Relaxed structures from a DFT study of P substituting for Al at the coincidence interface of RuAl(110) with Ti-terminated TiN(111)

They can include metastable forms and reference structures, such as a clean host or a free molecule. Learned potentials proposed many of the starting structures, and made any amorphous part.

A periodic cell (Al77N63PRu78Ti84), relaxed in r2SCAN with the first 68 atoms held:
303
Lattice="-2.9827 8.4365 0 -17.8964 -4.2182 0 0.049 0.2962 22.4024" pbc="T T T"
N -12.57 -0.913 18.349
N -15.535 -0.338 18.343
N -14.607 4.693 18.337
N -14.542 -3.151 18.364
N -17.485 -2.55 18.403
N -9.612 -1.518 18.416
N -18.515 0.248 18.357
N -7.617 0.705 18.439
N -10.617 1.309 18.4
N -13.598 1.882 18.378
N -16.556 2.457 18.387
N -19.497 3.048 18.406
N -8.658 3.514 18.415
N -11.647 4.104 18.364
N -3.623 5.074 18.389
N -6.622 5.694 18.447
N -4.571 7.875 18.431
N -4.587 0.071 18.464
N -2.596 2.283 18.455
N -5.631 2.909 18.454
N -9.627 6.313 18.472
Ti -12.896 -2.577 19.523
Ti -15.791 -1.997 19.533
Ti -11.995 2.434 19.497
Ti -0.883 2.808 19.515
Ti -14.958 3.036 19.514
Ti -12.997 5.222 19.54
Ti -4.922 6.165 19.546
Ti -7.98 -0.923 19.558
Ti -10.929 -0.317 19.562
Ti -13.887 0.222 19.587
Ti -2.849 0.608 19.623
Ti -16.855 0.752 19.596
Ti -5.904 1.201 19.615
Ti -8.972 1.828 19.593
Ti -3.946 3.429 19.582
Ti -17.883 3.623 19.553
Ti -7.011 4.033 19.61
Ti -10.038 4.619 19.611
Ti -1.94 5.539 19.564
Ti -7.95 6.827 19.589
Ti -2.895 8.449 19.572
Ru -15.34 4.634 21.64
Ru -18.453 4.808 21.649
Ru -12.335 0.42 21.672
Ru -9.36 0.365 21.673
Ru -15.378 0.53 21.69
Ru -18.414 0.641 21.697
Ru -0.652 0.641 21.748
Ru -12.19 4.625 21.726
Ru -3.452 4.836 21.716
Ru -6.486 0.363 21.788
Ru -9.165 4.659 21.817
Ru -6.302 4.822 21.774
Al -10.859 -1.746 21.929
Al -13.932 -1.593 21.899
Al -17.003 -1.483 21.92
Ru -3.638 0.549 21.852
Al -13.752 2.548 21.922
Al -10.732 2.527 21.921
Al -16.845 2.63 21.941
Al -7.798 2.546 21.99
Al -4.996 2.647 22.024
Al -2.088 2.718 21.974
Al -19.919 2.755 21.967
Al -10.791 6.669 22.092
Al -4.99 6.977 22.1
Al -7.888 6.814 22.215
Al -16.951 -3.95 1.536
Ru -15.445 -1.877 1.535
Ru -12.425 -1.934 1.527
Al -16.931 0.248 1.514
Al -13.909 0.189 1.498
Al -10.911 0.157 1.516
Ru -15.397 2.31 1.542
Al -16.916 4.436 1.493
Al -13.889 4.382 1.508
Al -2.028 4.486 1.547
Ru -9.429 -1.961 1.603
Ru -18.442 -1.838 1.588
Al -7.959 0.176 1.605
Al -2.043 0.271 1.624
Ru -12.385 2.273 1.557
Ru -9.415 2.279 1.6
Ru -6.463 2.313 1.645
Ru -18.424 2.364 1.561
Ru -3.509 2.358 1.633
Al -10.886 4.366 1.6
Al -4.966 4.455 1.622
Ru -3.507 6.602 1.64
Al -5.016 0.221 1.677
Al -7.902 4.406 1.664
Ru -9.441 6.495 1.736
Ru -6.46 6.568 1.74
Ru -15.417 0.213 3.621
Ru -12.423 0.197 3.628
Ru -18.402 4.443 3.637
Ru -15.412 4.421 3.625
Al -16.918 -1.886 3.679
Al -13.922 -1.9 3.65
Al -10.935 -1.912 3.684
Ru -18.414 0.228 3.653
Ru -9.445 0.196 3.681
Ru -6.475 0.206 3.746
Ru -0.507 0.234 3.695
Al -19.888 2.34 3.726
Al -16.916 2.326 3.662
Al -13.917 2.309 3.664
Al -10.925 2.307 3.705
Al -2.006 2.335 3.742
Ru -12.429 4.407 3.668
Ru -9.441 4.416 3.734
Ru -3.485 4.449 3.71
Ru -3.492 0.227 3.754
Al -7.953 2.315 3.762
Al -4.978 2.329 3.779
Ru -6.454 4.435 3.752
Al -10.957 6.526 3.783
Al -7.956 6.54 3.838
Al -4.962 6.554 3.81
Al -16.905 0.2 5.726
Al -13.928 0.214 5.719
Al -16.904 4.428 5.736
Ru -18.389 -1.915 5.822
Ru -15.412 -1.9 5.764
Ru -12.418 -1.882 5.771
Ru -9.462 -1.879 5.846
Al -10.943 0.228 5.751
Al -7.961 0.227 5.825
Al -1.98 0.206 5.836
Ru -18.393 2.305 5.813
Ru -15.434 2.312 5.768
Ru -12.437 2.329 5.781
Ru -9.455 2.344 5.847
Al -19.87 4.422 5.777
Al -13.931 4.435 5.752
Al -10.962 4.444 5.809
Al -1.991 4.416 5.791
Al -4.978 0.218 5.868
Ru -6.469 2.333 5.892
Ru -3.481 2.312 5.88
Al -7.968 4.443 5.854
Al -4.965 4.43 5.852
Ru -6.461 6.543 5.907
Ru -3.464 6.529 5.869
Ru -9.464 6.554 5.899
Al -13.887 -1.939 7.793
Al -13.975 2.38 7.808
Al -16.85 -1.945 7.892
Al -10.949 -1.855 7.921
Ru -18.371 0.153 7.873
Ru -15.376 0.185 7.897
Ru -0.454 0.157 7.928
Ru -12.484 0.262 7.891
Ru -9.471 0.277 7.9
Al -16.91 2.295 7.901
Al -11.001 2.38 7.911
Ru -18.367 4.402 7.894
Ru -15.42 4.439 7.882
Ru -12.473 4.469 7.924
Ru -6.478 0.25 7.986
Ru -3.455 0.194 7.979
Al -19.849 2.27 7.973
Al -4.966 2.317 8.025
Al -1.947 2.266 7.978
Al -7.993 2.374 8.005
Ru -6.484 4.445 7.968
Ru -3.456 4.39 7.952
Ru -9.502 4.478 7.957
Al -4.947 6.507 8.006
Al -10.977 6.593 8.005
Al -7.977 6.564 8.02
P -13.935 0.235 9.696
Al -10.949 0.373 9.844
Al -16.931 0.067 9.852
Al -19.737 4.344 9.945
Al -1.919 4.298 9.947
Al -16.831 4.412 9.908
Al -14.039 4.492 9.939
Ru -15.175 -1.85 10.047
Al -1.852 0.089 9.994
Al -4.921 0.204 10.017
Al -7.994 0.355 9.982
Al -4.99 4.42 9.971
Al -11.115 4.504 9.997
Al -8.079 4.506 9.987
Ru -12.396 -1.677 10.131
Ru -15.503 2.145 10.149
Ru -12.702 2.3 10.076
Ru -18.204 -2.047 10.166
Ru -9.496 -1.776 10.24
Ru -18.373 2.234 10.2
Ru -9.642 2.44 10.185
Ru -3.416 6.406 10.219
Ru -6.457 6.518 10.224
Ru -9.504 6.627 10.243
Ru -3.38 2.242 10.265
Ru -6.497 2.415 10.273
Ti -13.9 0.229 12.197
Ti -12.942 -2.586 12.307
Ti -16.005 -1.986 12.281
Ti -11.802 2.431 12.293
Ti -1.044 2.827 12.344
Ti -14.831 3.026 12.315
Ti -17.892 3.628 12.337
Ti -12.866 5.226 12.326
Ti -4.982 6.303 12.319
Ti -7.951 6.832 12.327
Ti -7.925 -1.066 12.353
Ti -10.879 -0.458 12.365
Ti -3.062 0.615 12.381
Ti -16.913 0.895 12.379
Ti -5.958 1.195 12.39
Ti -8.84 1.829 12.376
Ti -3.952 3.431 12.36
Ti -6.88 4.019 12.399
Ti -9.845 4.621 12.415
Ti -2 5.736 12.351
Ti -3.058 8.466 12.399
N -14.265 -1.447 13.433
N -12.221 0.74 13.427
N -16.258 -3.662 13.458
N -11.239 -2.086 13.476
N -17.262 -0.819 13.48
N -9.242 0.134 13.498
N -1.369 1.17 13.511
N -15.208 1.357 13.459
N -4.312 1.769 13.549
N -18.217 1.982 13.529
N -10.193 2.949 13.544
N -13.18 3.535 13.492
N -2.34 4.009 13.508
N -16.207 4.146 13.463
N -5.281 4.597 13.526
N -8.24 5.172 13.535
N -11.22 5.745 13.516
N -6.285 -0.471 13.565
N -7.23 2.362 13.575
N -3.322 6.807 13.558
N -6.302 7.392 13.571
Ti -14.587 -3.136 14.639
Ti -13.54 1.852 14.637
Ti -17.56 -2.52 14.683
Ti -9.576 -1.545 14.702
Ti -12.584 -0.926 14.658
Ti -15.564 -0.323 14.653
Ti -18.567 0.301 14.704
Ti -7.615 0.675 14.742
Ti -10.562 1.276 14.691
Ti -2.643 2.297 14.721
Ti -16.537 2.495 14.681
Ti -19.525 3.116 14.707
Ti -11.568 4.088 14.721
Ti -14.568 4.699 14.679
Ti -3.64 5.133 14.716
Ti -6.616 5.709 14.724
Ti -9.577 6.295 14.732
Ti -4.631 7.932 14.747
Ti -4.642 0.084 14.769
Ti -5.607 2.893 14.758
Ti -8.573 3.498 14.763
N -12.907 -2.603 15.905
N -15.881 -2.002 15.917
N -10.925 -0.391 15.931
N -13.903 0.206 15.9
N -16.878 0.805 15.925
N -11.915 2.411 15.928
N -14.893 3.011 15.914
N -17.873 3.627 15.932
N -12.909 5.233 15.936
N -7.934 -0.991 15.98
N -2.971 0.624 15.992
N -5.948 1.224 16.006
N -8.93 1.82 15.977
N -0.975 2.823 15.954
N -3.964 3.43 15.982
N -6.944 4.042 15.998
N -9.927 4.64 15.979
N -1.97 5.637 15.957
N -4.957 6.249 15.987
N -7.935 6.849 16.005
N -2.964 8.453 15.959
Ti -14.213 -1.465 17.138
Ti -13.267 3.557 17.149
Ti -11.241 -2.057 17.171
Ti -17.205 -0.875 17.167
Ti -6.282 -0.45 17.24
Ti -9.281 0.164 17.214
Ti -12.261 0.758 17.176
Ti -1.29 1.141 17.227
Ti -15.221 1.344 17.184
Ti -18.197 1.922 17.198
Ti -7.272 2.355 17.238
Ti -10.273 2.962 17.189
Ti -2.313 3.94 17.208
Ti -16.231 4.163 17.156
Ti -5.304 4.565 17.237
Ti -19.193 4.759 17.192
Ti -11.269 5.78 17.222
Ti -3.27 6.755 17.214
Ti -6.265 7.377 17.246
Ti -4.267 1.754 17.271
Ti -8.296 5.193 17.258

A periodic cell (Al77N63PRu78Ti84), relaxed in r2SCAN with the first 68 atoms held:
303
Lattice="-2.9827 8.4365 0 -17.8964 -4.2182 0 0.049 0.2962 22.4024" pbc="T T T"
N -12.57 -0.913 18.349
N -15.535 -0.338 18.343
N -14.607 4.693 18.337
N -14.542 -3.151 18.364
N -17.485 -2.55 18.403
N -9.612 -1.518 18.416
N -18.515 0.248 18.357
N -7.617 0.705 18.439
N -10.617 1.309 18.4
N -13.598 1.882 18.378
N -16.556 2.457 18.387
N -19.497 3.048 18.406
N -8.658 3.514 18.415
N -11.647 4.104 18.364
N -3.623 5.074 18.389
N -6.622 5.694 18.447
N -4.571 7.875 18.431
N -4.587 0.071 18.464
N -2.596 2.283 18.455
N -5.631 2.909 18.454
N -9.627 6.313 18.472
Ti -12.896 -2.577 19.523
Ti -15.791 -1.997 19.533
Ti -11.995 2.434 19.497
Ti -0.883 2.808 19.515
Ti -14.958 3.036 19.514
Ti -12.997 5.222 19.54
Ti -4.922 6.165 19.546
Ti -7.98 -0.923 19.558
Ti -10.929 -0.317 19.562
Ti -13.887 0.222 19.587
Ti -2.849 0.608 19.623
Ti -16.855 0.752 19.596
Ti -5.904 1.201 19.615
Ti -8.972 1.828 19.593
Ti -3.946 3.429 19.582
Ti -17.883 3.623 19.553
Ti -7.011 4.033 19.61
Ti -10.038 4.619 19.611
Ti -1.94 5.539 19.564
Ti -7.95 6.827 19.589
Ti -2.895 8.449 19.572
Ru -15.34 4.634 21.64
Ru -18.453 4.808 21.649
Ru -12.335 0.42 21.672
Ru -9.36 0.365 21.673
Ru -15.378 0.53 21.69
Ru -18.414 0.641 21.697
Ru -0.652 0.641 21.748
Ru -12.19 4.625 21.726
Ru -3.452 4.836 21.716
Ru -6.486 0.363 21.788
Ru -9.165 4.659 21.817
Ru -6.302 4.822 21.774
Al -10.859 -1.746 21.929
Al -13.932 -1.593 21.899
Al -17.003 -1.483 21.92
Ru -3.638 0.549 21.852
Al -13.752 2.548 21.922
Al -10.732 2.527 21.921
Al -16.845 2.63 21.941
Al -7.798 2.546 21.99
Al -4.996 2.647 22.024
Al -2.088 2.718 21.974
Al -19.919 2.755 21.967
Al -10.791 6.669 22.092
Al -4.99 6.977 22.1
Al -7.888 6.814 22.215
Al -16.954 -3.967 1.536
Ru -12.424 -1.954 1.525
Ru -15.447 -1.897 1.534
Al -10.907 0.139 1.51
Al -16.934 0.231 1.509
Al -13.907 0.172 1.496
Ru -15.399 2.29 1.541
Al -16.917 4.419 1.49
Al -13.888 4.363 1.505
Al -2.031 4.469 1.545
Ru -9.429 -1.982 1.601
Ru -18.442 -1.857 1.589
Al -7.958 0.156 1.605
Al -2.044 0.253 1.626
Ru -18.425 2.344 1.563
Ru -12.384 2.253 1.554
Ru -9.414 2.259 1.598
Ru -6.461 2.292 1.645
Ru -3.509 2.338 1.635
Al -10.883 4.348 1.599
Al -4.966 4.436 1.625
Ru -3.508 6.582 1.64
Al -5.015 0.201 1.678
Al -7.901 4.387 1.664
Ru -9.439 6.473 1.734
Ru -6.459 6.548 1.74
Al -13.925 -1.938 3.642
Ru -18.419 0.193 3.649
Ru -15.422 0.175 3.611
Ru -12.416 0.159 3.619
Ru -18.404 4.405 3.635
Ru -15.413 4.385 3.62
Al -10.934 -1.951 3.682
Al -16.919 -1.923 3.682
Ru -9.445 0.157 3.679
Ru -6.472 0.169 3.747
Ru -0.509 0.199 3.698
Al -19.893 2.304 3.726
Al -16.913 2.289 3.665
Al -13.918 2.272 3.656
Al -10.924 2.268 3.705
Al -2.008 2.299 3.745
Ru -12.427 4.37 3.665
Ru -9.439 4.376 3.733
Ru -3.485 4.414 3.714
Ru -3.491 0.191 3.756
Al -7.95 2.277 3.757
Al -4.978 2.294 3.781
Ru -6.454 4.399 3.755
Al -10.949 6.486 3.776
Al -7.956 6.501 3.838
Al -4.964 6.517 3.812
Al -16.921 0.151 5.708
Al -13.92 0.159 5.686
Al -16.902 4.371 5.734
Al -13.928 4.382 5.748
Ru -18.392 -1.966 5.826
Ru -15.408 -1.962 5.762
Ru -12.429 -1.942 5.758
Ru -9.448 -1.931 5.833
Al -10.933 0.171 5.756
Al -7.963 0.171 5.825
Al -1.984 0.156 5.842
Ru -18.397 2.255 5.808
Ru -15.425 2.263 5.769
Ru -12.45 2.271 5.775
Ru -9.447 2.278 5.841
Al -19.875 4.37 5.777
Al -10.956 4.386 5.805
Al -1.989 4.367 5.799
Al -4.975 0.167 5.868
Ru -6.47 2.28 5.893
Ru -3.48 2.265 5.884
Al -7.97 4.388 5.858
Al -4.971 4.379 5.857
Ru -9.461 6.497 5.901
Ru -6.462 6.491 5.91
Ru -3.466 6.478 5.873
Al -13.878 -1.97 7.831
Al -10.939 -1.981 7.846
Ru -15.419 0.114 7.775
Al -11 2.33 7.848
Al -16.854 -2.022 7.9
Ru -18.37 0.088 7.887
Ru -0.458 0.096 7.932
Ru -12.405 0.179 7.868
Al -16.91 2.227 7.9
Al -13.972 2.269 7.861
Ru -18.366 4.329 7.884
Ru -15.416 4.369 7.873
Ru -12.465 4.387 7.919
Ru -3.462 0.137 7.987
Ru -9.494 0.195 7.984
Ru -6.482 0.185 7.977
Al -19.85 2.203 7.975
Al -1.951 2.207 7.989
Al -8.003 2.293 8.001
Al -4.973 2.259 8.026
Ru -3.463 4.334 7.955
Ru -9.502 4.387 7.974
Ru -6.497 4.38 7.977
Al -4.957 6.447 8.01
Al -10.965 6.511 7.994
Al -7.983 6.494 8.027
Al -14.012 0.134 9.723
P -11.009 0.209 9.723
Al -16.838 -0.012 9.839
Al -19.743 4.248 9.946
Al -16.812 4.317 9.897
Al -13.997 4.405 9.923
Al -1.86 0.032 10
Al -4.938 0.146 10.021
Al -7.91 0.278 9.997
Al -1.924 4.237 9.953
Al -11.111 4.398 10.003
Al -8.106 4.392 10.006
Al -5.003 4.366 9.975
Ru -15.185 -2.046 10.076
Ru -12.304 -1.76 10.085
Ru -15.506 2.162 10.15
Ru -12.611 2.186 10.102
Ru -18.205 -2.105 10.181
Ru -9.477 -1.795 10.199
Ru -18.367 2.132 10.199
Ru -9.744 2.18 10.168
Ru -3.424 6.348 10.218
Ru -6.473 6.457 10.229
Ru -3.402 2.194 10.271
Ru -6.523 2.362 10.268
Ru -9.505 6.522 10.255
Ti -12.958 -2.557 12.296
Ti -16.005 -1.977 12.294
Ti -10.88 -0.37 12.26
Ti -13.915 0.261 12.334
Ti -11.818 2.481 12.333
Ti -1.034 2.835 12.345
Ti -14.84 3.044 12.31
Ti -17.905 3.646 12.338
Ti -12.885 5.271 12.316
Ti -2 5.744 12.341
Ti -4.983 6.304 12.318
Ti -7.949 6.834 12.334
Ti -7.92 -1.05 12.368
Ti -3.058 0.619 12.379
Ti -16.919 0.913 12.371
Ti -5.942 1.212 12.401
Ti -8.827 1.863 12.355
Ti -3.945 3.44 12.367
Ti -6.874 4.035 12.418
Ti -9.847 4.64 12.41
Ti -3.064 8.475 12.4
N -11.244 -2.041 13.445
N -14.27 -1.43 13.45
N -12.215 0.768 13.429
N -16.214 4.171 13.45
N -16.265 -3.649 13.463
N -17.268 -0.804 13.487
N -9.243 0.163 13.475
N -1.368 1.177 13.515
N -15.222 1.382 13.479
N -18.219 1.995 13.529
N -10.189 2.971 13.547
N -13.189 3.567 13.491
N -2.333 4.015 13.508
N -5.275 4.604 13.532
N -8.238 5.182 13.543
N -11.226 5.765 13.511
N -6.283 -0.458 13.562
N -4.301 1.776 13.557
N -7.223 2.373 13.583
N -3.323 6.815 13.558
N -6.301 7.397 13.574
Ti -14.586 -3.12 14.641
Ti -17.563 -2.51 14.688
Ti -9.593 -1.517 14.681
Ti -12.566 -0.91 14.656
Ti -15.575 -0.309 14.671
Ti -18.568 0.314 14.703
Ti -7.608 0.69 14.741
Ti -10.565 1.286 14.675
Ti -13.55 1.883 14.661
Ti -2.64 2.302 14.725
Ti -16.535 2.511 14.678
Ti -19.526 3.125 14.709
Ti -11.571 4.117 14.728
Ti -14.57 4.72 14.661
Ti -3.637 5.139 14.715
Ti -6.611 5.715 14.732
Ti -9.579 6.307 14.733
Ti -4.633 7.937 14.749
Ti -4.643 0.089 14.772
Ti -5.6 2.902 14.765
Ti -8.573 3.508 14.765
N -12.905 -2.591 15.901
N -15.883 -1.995 15.923
N -10.923 -0.378 15.923
N -13.902 0.217 15.908
N -16.881 0.816 15.928
N -11.913 2.425 15.93
N -14.895 3.03 15.913
N -17.876 3.635 15.932
N -12.913 5.252 15.929
N -7.938 -0.981 15.976
N -2.97 0.627 15.994
N -5.949 1.227 16.008
N -8.931 1.827 15.974
N -0.976 2.829 15.956
N -3.96 3.436 15.985
N -6.943 4.046 16.001
N -9.927 4.648 15.98
N -1.97 5.644 15.959
N -4.956 6.253 15.989
N -7.935 6.853 16.006
N -2.964 8.457 15.96
Ti -14.213 -1.459 17.144
Ti -13.268 3.563 17.149
Ti -11.241 -2.053 17.164
Ti -17.206 -0.873 17.169
Ti -6.282 -0.447 17.243
Ti -9.281 0.167 17.208
Ti -12.26 0.763 17.178
Ti -1.289 1.142 17.23
Ti -15.222 1.35 17.189
Ti -18.197 1.925 17.199
Ti -7.272 2.358 17.24
Ti -10.275 2.966 17.189
Ti -2.312 3.943 17.208
Ti -16.23 4.167 17.154
Ti -5.303 4.567 17.239
Ti -19.193 4.763 17.193
Ti -11.27 5.785 17.222
Ti -3.269 6.756 17.213
Ti -6.265 7.38 17.248
Ti -4.267 1.755 17.271
Ti -8.298 5.196 17.258

A periodic cell (Al77N63PRu78Ti84), relaxed in r2SCAN with the first 68 atoms held:
303
Lattice="-2.9827 8.4365 0 -17.8964 -4.2182 0 0.049 0.2962 22.4024" pbc="T T T"
N -12.57 -0.913 18.349
N -15.535 -0.338 18.343
N -14.607 4.693 18.337
N -14.542 -3.151 18.364
N -17.485 -2.55 18.403
N -9.612 -1.518 18.416
N -18.515 0.248 18.357
N -7.617 0.705 18.439
N -10.617 1.309 18.4
N -13.598 1.882 18.378
N -16.556 2.457 18.387
N -19.497 3.048 18.406
N -8.658 3.514 18.415
N -11.647 4.104 18.364
N -3.623 5.074 18.389
N -6.622 5.694 18.447
N -4.571 7.875 18.431
N -4.587 0.071 18.464
N -2.596 2.283 18.455
N -5.631 2.909 18.454
N -9.627 6.313 18.472
Ti -12.896 -2.577 19.523
Ti -15.791 -1.997 19.533
Ti -11.995 2.434 19.497
Ti -0.883 2.808 19.515
Ti -14.958 3.036 19.514
Ti -12.997 5.222 19.54
Ti -4.922 6.165 19.546
Ti -7.98 -0.923 19.558
Ti -10.929 -0.317 19.562
Ti -13.887 0.222 19.587
Ti -2.849 0.608 19.623
Ti -16.855 0.752 19.596
Ti -5.904 1.201 19.615
Ti -8.972 1.828 19.593
Ti -3.946 3.429 19.582
Ti -17.883 3.623 19.553
Ti -7.011 4.033 19.61
Ti -10.038 4.619 19.611
Ti -1.94 5.539 19.564
Ti -7.95 6.827 19.589
Ti -2.895 8.449 19.572
Ru -15.34 4.634 21.64
Ru -18.453 4.808 21.649
Ru -12.335 0.42 21.672
Ru -9.36 0.365 21.673
Ru -15.378 0.53 21.69
Ru -18.414 0.641 21.697
Ru -0.652 0.641 21.748
Ru -12.19 4.625 21.726
Ru -3.452 4.836 21.716
Ru -6.486 0.363 21.788
Ru -9.165 4.659 21.817
Ru -6.302 4.822 21.774
Al -10.859 -1.746 21.929
Al -13.932 -1.593 21.899
Al -17.003 -1.483 21.92
Ru -3.638 0.549 21.852
Al -13.752 2.548 21.922
Al -10.732 2.527 21.921
Al -16.845 2.63 21.941
Al -7.798 2.546 21.99
Al -4.996 2.647 22.024
Al -2.088 2.718 21.974
Al -19.919 2.755 21.967
Al -10.791 6.669 22.092
Al -4.99 6.977 22.1
Al -7.888 6.814 22.215
Al -16.955 -3.932 1.534
Ru -15.448 -1.858 1.534
Ru -12.423 -1.914 1.527
Al -13.912 0.206 1.497
Al -10.909 0.175 1.513
Al -16.936 0.265 1.509
Ru -15.399 2.329 1.541
Al -13.89 4.399 1.506
Al -16.919 4.455 1.491
Al -2.03 4.504 1.547
Ru -9.43 -1.942 1.604
Ru -18.444 -1.819 1.585
Al -7.957 0.193 1.604
Al -2.046 0.289 1.624
Ru -12.385 2.291 1.556
Ru -9.416 2.298 1.601
Ru -6.464 2.333 1.646
Ru -18.426 2.384 1.558
Ru -3.513 2.377 1.632
Al -10.886 4.384 1.602
Al -4.968 4.473 1.622
Ru -3.51 6.622 1.638
Al -5.017 0.239 1.679
Al -7.903 4.424 1.665
Ru -9.441 6.514 1.736
Ru -6.462 6.588 1.741
Al -13.923 -1.864 3.644
Ru -15.426 0.25 3.613
Ru -12.42 0.232 3.62
Ru -18.407 4.48 3.634
Ru -15.414 4.456 3.621
Al -10.94 -1.877 3.689
Al -16.922 -1.847 3.68
Ru -9.443 0.229 3.678
Ru -18.417 0.266 3.651
Ru -0.512 0.274 3.694
Al -13.916 2.345 3.656
Al -10.925 2.342 3.708
Al -19.899 2.378 3.719
Al -16.92 2.365 3.659
Al -2.013 2.373 3.736
Ru -12.43 4.443 3.667
Ru -9.441 4.449 3.737
Ru -3.491 4.485 3.71
Ru -6.478 0.239 3.75
Ru -3.495 0.262 3.755
Al -7.954 2.349 3.765
Al -4.981 2.362 3.78
Ru -6.457 4.469 3.754
Al -10.956 6.56 3.783
Al -7.957 6.576 3.84
Al -4.965 6.593 3.81
Al -16.922 0.257 5.732
Al -13.937 0.268 5.688
Al -10.928 0.274 5.737
Al -16.91 4.481 5.734
Ru -18.404 -1.848 5.815
Ru -15.404 -1.841 5.759
Ru -12.431 -1.836 5.776
Ru -9.461 -1.834 5.843
Al -7.968 0.273 5.836
Al -1.981 0.26 5.839
Ru -18.41 2.359 5.8
Ru -15.427 2.37 5.754
Ru -12.444 2.388 5.78
Al -19.882 4.481 5.774
Al -13.936 4.489 5.753
Al -10.961 4.492 5.811
Al -1.995 4.473 5.789
Al -4.978 0.266 5.871
Ru -9.455 2.391 5.852
Ru -6.473 2.378 5.897
Ru -3.483 2.364 5.88
Al -7.966 4.49 5.859
Al -4.971 4.479 5.852
Ru -9.466 6.602 5.901
Ru -6.463 6.592 5.909
Ru -3.472 6.585 5.871
Al -16.859 -1.893 7.824
Ru -12.447 0.324 7.778
Al -16.927 2.424 7.829
Al -13.986 2.413 7.842
Al -13.898 -1.826 7.851
Al -10.95 -1.794 7.922
Ru -15.466 0.272 7.864
Ru -9.475 0.334 7.923
Ru -0.461 0.253 7.946
Al -11 2.449 7.922
Ru -18.381 4.487 7.891
Ru -15.428 4.511 7.876
Ru -12.477 4.534 7.917
Ru -3.456 4.457 7.946
Al -7.997 -1.783 8.007
Ru -18.359 0.239 7.959
Ru -6.476 0.304 7.989
Ru -3.45 0.258 7.983
Al -1.944 2.349 7.978
Al -19.869 2.358 7.959
Al -7.991 2.427 8.015
Al -4.962 2.375 8.023
Ru -9.498 4.536 7.958
Ru -6.479 4.5 7.975
Al -7.97 6.621 8.022
Al -4.945 6.579 8.01
P -16.882 0.266 9.717
Al -13.883 0.33 9.72
Al -11.044 0.449 9.84
Al -16.876 4.506 9.898
Al -14.064 4.574 9.937
Al -1.838 0.206 10.004
Al -4.913 0.252 10.017
Al -7.982 0.409 9.996
Al -2.006 4.378 9.971
Al -19.755 4.47 9.951
Al -4.971 4.486 9.975
Al -11.099 4.586 9.99
Al -8.074 4.561 9.989
Ru -18.108 -1.766 10.137
Ru -15.272 -1.735 10.076
Ru -12.39 -1.69 10.135
Ru -15.583 2.245 10.09
Ru -12.687 2.482 10.107
Ru -18.405 2.273 10.166
Ru -9.635 2.487 10.197
Ru -3.424 6.522 10.218
Ru -6.447 6.576 10.228
Ru -9.498 6.683 10.239
Ru -9.501 -1.696 10.251
Ru -3.367 2.287 10.261
Ru -6.47 2.47 10.28
Ti -16.928 0.79 12.243
Ti -12.93 -2.611 12.302
Ti -15.981 -2.034 12.322
Ti -7.93 -1.068 12.347
Ti -13.868 0.195 12.333
Ti -11.797 2.424 12.307
Ti -1.075 2.792 12.329
Ti -14.818 2.991 12.295
Ti -17.873 3.584 12.323
Ti -12.857 5.209 12.325
Ti -4.983 6.299 12.325
Ti -7.954 6.832 12.325
Ti -10.871 -0.478 12.356
Ti -3.076 0.601 12.397
Ti -5.974 1.185 12.39
Ti -8.848 1.821 12.381
Ti -3.966 3.418 12.37
Ti -6.883 4.012 12.394
Ti -9.841 4.613 12.421
Ti -1.997 5.709 12.37
Ti -3.048 8.442 12.408
N -12.206 0.726 13.443
N -15.22 1.325 13.435
N -11.231 -2.105 13.477
N -14.255 -1.481 13.456
N -17.264 -0.857 13.468
N -9.244 0.125 13.505
N -1.37 1.147 13.512
N -18.199 1.942 13.496
N -13.18 3.525 13.496
N -2.34 3.989 13.511
N -16.195 4.111 13.454
N -5.286 4.59 13.53
N -19.227 4.734 13.466
N -8.241 5.168 13.537
N -11.22 5.739 13.515
N -6.288 -0.476 13.57
N -4.323 1.759 13.552
N -7.236 2.357 13.576
N -10.192 2.944 13.552
N -3.318 6.787 13.561
N -6.305 7.384 13.576
Ti -14.576 -3.162 14.646
Ti -16.527 2.449 14.645
Ti -17.564 -2.547 14.684
Ti -9.572 -1.556 14.702
Ti -12.569 -0.948 14.677
Ti -15.57 -0.337 14.657
Ti -18.559 0.274 14.683
Ti -7.618 0.669 14.745
Ti -10.573 1.266 14.693
Ti -13.532 1.849 14.656
Ti -2.643 2.285 14.721
Ti -19.524 3.096 14.706
Ti -11.565 4.084 14.724
Ti -14.564 4.677 14.674
Ti -3.641 5.122 14.724
Ti -6.616 5.705 14.724
Ti -9.58 6.29 14.732
Ti -4.628 7.919 14.748
Ti -4.642 0.078 14.775
Ti -5.611 2.885 14.758
Ti -8.574 3.492 14.766
N -12.904 -2.619 15.907
N -15.88 -2.018 15.918
N -10.92 -0.398 15.936
N -13.904 0.195 15.906
N -16.878 0.791 15.913
N -11.914 2.407 15.934
N -14.898 2.997 15.907
N -17.867 3.606 15.925
N -12.91 5.227 15.937
N -7.934 -0.995 15.981
N -2.972 0.616 15.995
N -5.951 1.221 16.008
N -8.928 1.816 15.98
N -0.974 2.811 15.952
N -3.964 3.423 15.984
N -6.945 4.038 16
N -9.926 4.638 15.981
N -1.965 5.622 15.954
N -4.957 6.241 15.99
N -7.937 6.844 16.007
N -2.959 8.438 15.961
Ti -14.213 -1.472 17.144
Ti -13.265 3.552 17.148
Ti -11.241 -2.062 17.171
Ti -17.205 -0.881 17.162
Ti -6.282 -0.452 17.241
Ti -9.281 0.162 17.215
Ti -12.262 0.754 17.182
Ti -1.29 1.137 17.226
Ti -15.222 1.34 17.185
Ti -18.195 1.916 17.191
Ti -7.271 2.354 17.243
Ti -10.274 2.959 17.189
Ti -2.311 3.938 17.207
Ti -16.23 4.154 17.154
Ti -5.304 4.562 17.238
Ti -19.193 4.753 17.194
Ti -11.268 5.778 17.224
Ti -3.268 6.752 17.214
Ti -6.265 7.374 17.248
Ti -4.268 1.753 17.273
Ti -8.296 5.191 17.259
